Relaxed crystal structures

SnF3 (Fm-3m), relaxed in r2SCAN+rVV10:
{"group": "Fm-3m", "cell": {"a": 8.674}, "sites": [["Sn", "4a", 0, 0, 0], ["Sn", "4b", 0.5, 0.5, 0.5], ["F", "24e", 0.2279, 0, 0]]}

Sn2OF2 (C2/m), relaxed in r2SCAN+rVV10:
{"group": "C2/m", "cell": {"a": 9.216, "b": 7.872, "c": 5.013, "beta": 97.35}, "sites": [["Sn", "4g", 0, 0.2083, 0], ["Sn", "4i", 0.288, 0, 0.4861], ["O", "4i", 0.1071, 0, 0.1987], ["F", "8j", 0.1768, 0.1816, 0.7046]]}

Hg3SnF6 (R-3), relaxed in r2SCAN+rVV10:
{"group": "R-3", "cell": {"a": 7.066, "c": 11.867}, "sites": [["Sn", "3a", 0, 0, 0], ["Hg", "3b", 0, 0, 0.5], ["Hg", "6c", 0, 0, 0.2812], ["F", "18f", 0.2088, 0.2318, 0.1018]]}

Hg3SnF6 (P-1), relaxed in r2SCAN+rVV10:
{"group": "P-1", "cell": {"a": 5.534, "b": 7.25, "c": 8.888, "alpha": 94.11, "beta": 106.45, "gamma": 90.34}, "sites": [["Hg", "2i", 0.1686, 0.3076, 0.4645], ["Hg", "2i", 0.2612, 0.736, 0.7501], ["Hg", "2i", 0.2946, 0.2884, 0.0548], ["Sn", "2i", 0.2228, 0.8073, 0.2534], ["F", "2i", 0.002, 0.0013, 0.8504], ["F", "2i", 0.08, 0.3399, 0.7444], ["F", "2i", 0.1552, 0.668, 0.0408], ["F", "2i", 0.2523, 0.9303, 0.4606], ["F", "2i", 0.4405, 0.6079, 0.3625], ["F", "2i", 0.478, 0.0805, 0.7789]]}

Rb2Hg3Sn2F12 (R-3), relaxed in r2SCAN+rVV10:
{"group": "R-3", "cell": {"a": 6.945, "c": 23.602}, "sites": [["Hg", "3a", 0, 0, 0], ["Hg", "6c", 0, 0, 0.1106], ["Sn", "6c", 0, 0, 0.2518], ["Rb", "6c", 0, 0, 0.407], ["F", "18f", 0.2053, 0.2459, 0.201], ["F", "18f", -0.2201, -0.2413, 0.2995]]}

Rb4Hg3Sn3F18 (P-3), relaxed in r2SCAN+rVV10:
{"group": "P-3", "cell": {"a": 6.866, "c": 11.969}, "sites": [["Sn", "1a", 0, 0, 0], ["Hg", "1b", 0, 0, 0.5], ["Hg", "2c", 0, 0, 0.2815], ["Sn", "2d", "2/3", "1/3", 0.3335], ["Rb", "2d", "2/3", "1/3", 0.642], ["Rb", "2d", "2/3", "1/3", 0.0327], ["F", "6g", 0.2109, 0.2554, 0.094], ["F", "6g", 0.8876, 0.5763, 0.4299], ["F", "6g", 0.4526, 0.0821, 0.2376]]}

K4Hg3Sn3F18 (P-3), relaxed in r2SCAN+rVV10:
{"group": "P-3", "cell": {"a": 6.698, "c": 12.005}, "sites": [["Sn", "1a", 0, 0, 0], ["Hg", "1b", 0, 0, 0.5], ["Hg", "2c", 0, 0, 0.281], ["Sn", "2d", "2/3", "1/3", 0.3342], ["K", "2d", "2/3", "1/3", 0.6361], ["K", "2d", "2/3", "1/3", 0.0428], ["F", "6g", 0.2225, 0.2627, 0.0915], ["F", "6g", 0.8954, 0.5782, 0.4313], ["F", "6g", 0.4508, 0.073, 0.2393]]}

CsSnF3 (Pm-3m), relaxed in r2SCAN+rVV10:
{"group": "Pm-3m", "cell": {"a": 4.703}, "sites": [["Cs", "1a", 0, 0, 0], ["Sn", "1b", 0.5, 0.5, 0.5], ["F", "3c", 0, 0.5, 0.5]]}

Rb4Hg3Sn3F18 (C2/m), relaxed in r2SCAN+rVV10:
{"group": "C2/m", "cell": {"a": 14.229, "b": 6.072, "c": 11.874, "beta": 111.41}, "sites": [["Hg", "2a", 0, 0, 0], ["Hg", "4i", 0.1746, 0, 0.9783], ["Sn", "4i", 0.6793, 0, 0.1924], ["Sn", "2c", 0, 0, 0.5], ["Rb", "4i", 0.2118, 0, 0.3839], ["Rb", "4i", 0.4587, 0, 0.2999], ["F", "4i", 0.707, 0, 0.3666], ["F", "4i", 0.6538, 0, 0.0141], ["F", "8j", 0.2767, 0.2622, 0.2029], ["F", "8j", 0.0758, 0.2754, 0.1781], ["F", "4i", 0.0221, 0, 0.6732], ["F", "8j", 0.1006, 0.2376, 0.5198]]}

Rb4Hg3Sn3F18 (C2/m), relaxed in r2SCAN+rVV10:
{"group": "C2/m", "cell": {"a": 10.359, "b": 5.981, "c": 15.266, "beta": 87.34}, "sites": [["Hg", "2d", 0, 0.5, 0.5], ["Hg", "4i", 0.2808, 0, 0.4264], ["Sn", "2a", 0, 0, 0], ["Sn", "4i", -0.0112, 0, 0.3138], ["Rb", "4i", 0.3323, 0, 0.098], ["Rb", "4i", 0.6532, 0, 0.2151], ["F", "4i", 0.8501, 0, 0.0842], ["F", "8j", 0.0862, 0.2419, 0.0635], ["F", "4i", 0.1237, 0, 0.2192], ["F", "8j", 0.8944, 0.2409, 0.2569], ["F", "4i", 0.8677, 0, 0.4157], ["F", "8j", 0.1015, 0.2241, 0.3713]]}

Hg3SnF6 (C2/m), relaxed in r2SCAN:
{"group": "C2/m", "cell": {"a": 10.609, "b": 6.267, "c": 5.383, "beta": 84.54}, "sites": [["Hg", "2d", 0, 0.5, 0.5], ["Hg", "4i", 0.2863, 0, 0.3023], ["Sn", "2a", 0, 0, 0], ["F", "4i", 0.8969, 0, 0.3212], ["F", "8j", 0.1161, 0.2152, 0.1274]]}

Rb2Hg3Sn2F12 (C2/m), relaxed in r2SCAN+rVV10:
{"group": "C2/m", "cell": {"a": 14.166, "b": 6.154, "c": 10.22, "beta": 133.34}, "sites": [["Rb", "4i", 0.4224, 0, 0.2455], ["Hg", "2a", 0, 0, 0], ["Hg", "4i", 0.1611, 0, 0.3489], ["Sn", "4i", 0.2203, 0, 0.7339], ["F", "4i", 0.0942, 0, 0.7559], ["F", "4i", 0.3345, 0, 0.682], ["F", "8j", 0.1295, 0.2387, 0.5549], ["F", "8j", 0.1761, 0.2794, 0.075]]}

Rb2Hg3Sn2F12 (C2/m), relaxed in r2SCAN+rVV10:
{"group": "C2/m", "cell": {"a": 10.396, "b": 5.962, "c": 10.415, "beta": 86.33}, "sites": [["Hg", "2d", 0, 0.5, 0.5], ["Hg", "4i", 0.2834, 0, 0.3925], ["Sn", "4i", 0.9918, 0, 0.2304], ["Rb", "4i", 0.6585, 0, 0.0783], ["F", "4i", 0.1179, 0, 0.0813], ["F", "8j", 0.8932, 0.2436, 0.1556], ["F", "4i", 0.8802, 0, 0.3885], ["F", "8j", 0.1086, 0.225, 0.3061]]}

Rb2Hg3Sn2F12 (C2/m), relaxed in r2SCAN+rVV10:
{"group": "C2/m", "cell": {"a": 10.42, "b": 6.013, "c": 11.857, "beta": 66.61}, "sites": [["Hg", "2d", 0, 0.5, 0.5], ["Hg", "4i", 0.3287, 0, 0.3917], ["Sn", "4i", 0.0859, 0, 0.2486], ["Rb", "4i", 0.8032, 0, 0.1059], ["F", "4i", 0.2607, 0, 0.099], ["F", "8j", 0.0141, 0.2318, 0.1724], ["F", "4i", 0.919, 0, 0.4016], ["F", "8j", 0.1786, 0.2234, 0.3167]]}
